Relaxed structures: Fm-3m LaH2(111) on Fm-3m Cu(100)

7 cells of LaH2(111) on 15 of Cu(100), with [12-3] along [03-5]; the film is strained by +1.3% and −2.5% in the plane and +0.3% along its normal. The learned potential PET-MAD placed the film on the substrate, for up to three pairs of terminations. DFT then relaxed up to 6 Å on each side of the interface, with the rest of the substrate held and the rest of the film rigid, and the same atoms of each slab alone.

The interface (105 Cu, 56 H and 28 La atoms), relaxed in r2SCAN+rVV10:
189
Lattice="2.5239 10.0957 0 -10.0957 -2.5239 0 0 0 38.4" pbc="T T F"
Cu -7.572 -0.001 7.346
Cu -5.048 -0.001 7.346
Cu -2.524 -0.001 7.346
Cu -7.572 2.523 7.346
Cu -5.048 2.523 7.346
Cu -2.524 2.523 7.346
Cu 0 2.523 7.346
Cu -7.572 5.047 7.346
Cu -5.048 5.047 7.346
Cu -2.524 5.047 7.346
Cu 0 5.047 7.346
Cu -5.048 7.57 7.346
Cu -2.524 7.57 7.346
Cu 0 7.571 7.346
Cu 2.524 10.094 7.346
Cu -8.834 -1.263 9.063
Cu -6.311 -1.263 9.063
Cu -8.834 1.261 9.063
Cu -6.31 1.261 9.063
Cu -3.787 1.261 9.063
Cu -1.263 1.261 9.063
Cu -6.311 3.784 9.063
Cu -3.787 3.784 9.063
Cu -1.263 3.784 9.063
Cu -6.311 6.308 9.063
Cu -3.787 6.308 9.063
Cu -1.263 6.308 9.063
Cu 1.261 6.308 9.063
Cu -1.263 8.832 9.063
Cu 1.261 8.832 9.063
Cu -7.571 0.001 10.841
Cu -5.047 0.001 10.841
Cu -2.523 0.001 10.841
Cu 0.001 0.001 10.841
Cu -7.571 2.525 10.841
Cu -5.047 2.525 10.841
Cu -2.523 2.525 10.841
Cu 0.001 2.525 10.841
Cu -7.571 5.049 10.841
Cu -5.047 5.049 10.841
Cu -2.523 5.049 10.841
Cu 0.001 5.049 10.841
Cu -5.047 7.573 10.841
Cu -2.523 7.573 10.841
Cu 0.001 7.573 10.841
Cu -8.834 -1.262 12.595
Cu -6.31 -1.262 12.595
Cu -8.834 1.262 12.595
Cu -6.31 1.262 12.595
Cu -3.786 1.262 12.595
Cu -1.262 1.262 12.595
Cu -6.31 3.786 12.595
Cu -3.786 3.786 12.595
Cu -1.262 3.786 12.595
Cu -6.31 6.31 12.595
Cu -3.786 6.31 12.595
Cu -1.262 6.31 12.595
Cu 1.262 6.31 12.595
Cu -1.262 8.834 12.595
Cu 1.262 8.834 12.595
Cu -7.593 0.015 14.402
Cu -5.064 0.001 14.377
Cu -2.504 0 14.382
Cu -7.572 2.525 14.406
Cu -5.069 2.539 14.368
Cu -2.505 2.498 14.378
Cu 0.026 2.509 14.396
Cu -7.579 5.046 14.409
Cu -2.516 5.046 14.358
Cu 0.021 5.025 14.391
Cu -5.074 5.062 14.388
Cu -7.569 7.557 14.404
Cu -5.083 7.589 14.395
Cu -2.533 7.588 14.367
Cu 0.022 7.558 14.372
Cu -6.356 -1.226 16.133
Cu -3.819 1.261 16.087
Cu -3.78 3.796 16.098
Cu -1.254 3.757 16.122
Cu -3.799 6.32 16.104
Cu -1.264 6.317 16.11
Cu -1.232 8.82 16.122
Cu -1.19 1.229 16.21
Cu -6.311 1.289 16.209
Cu -6.308 3.791 16.211
Cu -6.333 6.324 16.232
Cu 1.263 6.283 16.202
Cu 1.233 8.819 16.215
Cu -8.86 -1.268 16.286
Cu -8.798 1.236 16.256
Cu -2.544 2.498 17.776
Cu -0.062 5.048 17.808
Cu -2.552 7.598 17.753
Cu -5.016 -0.044 17.892
Cu -2.582 0.064 17.862
Cu -4.953 2.54 17.941
Cu -7.653 5.012 17.915
Cu -4.958 5.056 17.89
Cu -2.511 5.061 17.914
Cu -7.526 -0.035 18.012
Cu -4.999 7.547 18
Cu -7.495 2.508 18.098
Cu -0.065 2.596 18.112
Cu -0.082 7.551 18.077
Cu 2.493 10.037 18.11
H -7.12 2.805 19.774
H -0.202 3.139 19.792
H -7.453 6.975 19.759
H -0.498 7.303 19.785
La -5.755 0.977 20.533
La -2.526 3.18 20.502
La -6.126 4.946 20.471
La 0.728 5.332 20.5
La -2.879 7.099 20.5
La 0.403 9.346 20.546
La -8.905 -1.17 20.572
H -4.38 -1 21.311
H -1.087 1.338 21.348
H -4.907 3.039 21.314
H -3.838 5.051 21.272
H -1.519 5.232 21.325
H -5.209 6.969 21.334
H 1.686 7.422 21.336
H -8.052 0.97 21.371
H -3.467 1.129 21.371
H -6.663 -1.082 21.538
H -2.508 3.209 22.943
H -6.115 5.001 22.933
H 0.731 5.365 22.941
H -2.856 7.14 22.945
H -8.995 -1.117 22.995
H -5.75 1.043 22.968
H 0.379 9.335 22.977
La -4.434 -0.874 23.773
La -8.048 0.976 23.8
La -1.17 1.317 23.785
La -4.821 3.122 23.784
La -1.53 5.277 23.791
La -5.171 7.084 23.785
La 1.7 7.442 23.771
H -6.729 -0.93 24.578
H -3.483 1.233 24.578
H -7.089 3.036 24.578
H -0.238 3.396 24.578
H -3.844 5.199 24.578
H -7.45 7.002 24.578
H -0.599 7.362 24.578
H -4.435 -0.848 26.202
H -8.041 0.955 26.202
H -1.19 1.315 26.202
H -4.796 3.118 26.202
H -1.551 5.281 26.202
H -5.157 7.084 26.202
H 1.694 7.445 26.202
La -6.726 -0.934 27.027
La -3.481 1.229 27.027
La -7.087 3.032 27.027
La -0.236 3.392 27.027
La -3.841 5.195 27.027
La -7.447 6.998 27.027
La -0.596 7.359 27.027
H -9.019 -1.024 27.887
H -5.774 1.139 27.887
H -2.529 3.303 27.887
H -6.135 5.106 27.887
H 0.716 5.466 27.887
H -2.89 7.269 27.887
H 0.355 9.432 27.887
H -6.737 -0.924 29.492
H -3.492 1.24 29.492
H -7.098 3.042 29.492
H -0.247 3.403 29.492
H -3.853 5.206 29.492
H -7.458 7.009 29.492
H -0.608 7.369 29.492
La -9.021 -1.015 30.228
La -5.776 1.149 30.228
La -2.531 3.312 30.228
La -6.136 5.115 30.228
La 0.714 5.475 30.228
La -2.891 7.278 30.228
La 0.354 9.442 30.228
H -4.461 -0.746 31.138
H -8.067 1.057 31.138
H -1.216 1.417 31.138
H -4.822 3.22 31.138
H -1.577 5.383 31.138
H -5.182 7.186 31.138
H 1.668 7.547 31.138

The strained slab of Fm-3m LaH2(111) alone (56 H and 28 La atoms), relaxed in r2SCAN+rVV10:
84
Lattice="2.5239 10.0957 0 -10.0957 -2.5239 0 0 0 25.6" pbc="T T F"
H -6.721 -1.062 7.056
H -3.476 1.101 7.056
H -7.082 2.904 7.056
H -0.231 3.264 7.056
H -3.837 5.067 7.056
H -7.442 6.87 7.056
H -0.591 7.231 7.056
La -9.01 -1.156 7.991
La -5.765 1.007 7.991
La -2.52 3.17 7.991
La -6.125 4.973 7.991
La 0.725 5.334 7.991
La -2.88 7.137 7.991
La 0.365 9.3 7.991
H -4.451 -0.883 8.701
H -8.056 0.92 8.701
H -1.206 1.281 8.701
H -4.811 3.084 8.701
H -1.566 5.247 8.701
H -5.172 7.05 8.701
H 1.679 7.41 8.701
H -9.014 -1.134 10.321
H -5.769 1.029 10.321
H -2.524 3.192 10.321
H -6.13 4.995 10.321
H 0.721 5.356 10.321
H -2.885 7.159 10.321
H 0.36 9.322 10.321
La -4.452 -0.862 11.155
La -8.058 0.94 11.155
La -1.207 1.301 11.155
La -4.813 3.104 11.155
La -1.568 5.267 11.155
La -5.173 7.07 11.155
La 1.677 7.431 11.155
H -6.746 -0.949 11.983
H -3.501 1.215 11.983
H -7.106 3.018 11.983
H -0.256 3.378 11.983
H -3.861 5.181 11.983
H -7.467 6.984 11.983
H -0.616 7.344 11.983
H -4.453 -0.866 13.608
H -8.058 0.936 13.608
H -1.208 1.297 13.608
H -4.813 3.1 13.608
H -1.568 5.263 13.608
H -5.174 7.066 13.608
H 1.677 7.426 13.608
La -6.743 -0.952 14.433
La -3.498 1.211 14.433
La -7.104 3.014 14.433
La -0.253 3.374 14.433
La -3.859 5.177 14.433
La -7.464 6.98 14.433
La -0.614 7.341 14.433
H -9.037 -1.042 15.293
H -5.791 1.121 15.293
H -2.546 3.285 15.293
H -6.152 5.088 15.293
H 0.699 5.448 15.293
H -2.907 7.251 15.293
H 0.338 9.414 15.293
H -6.755 -0.942 16.898
H -3.51 1.222 16.898
H -7.115 3.024 16.898
H -0.265 3.385 16.898
H -3.87 5.188 16.898
H -7.476 6.991 16.898
H -0.625 7.351 16.898
La -9.038 -1.033 17.634
La -5.793 1.131 17.634
La -2.548 3.294 17.634
La -6.154 5.097 17.634
La 0.697 5.457 17.634
La -2.909 7.26 17.634
La 0.336 9.423 17.634
H -4.479 -0.764 18.544
H -8.084 1.039 18.544
H -1.234 1.399 18.544
H -4.839 3.202 18.544
H -1.594 5.365 18.544
H -5.2 7.168 18.544
H 1.651 7.529 18.544
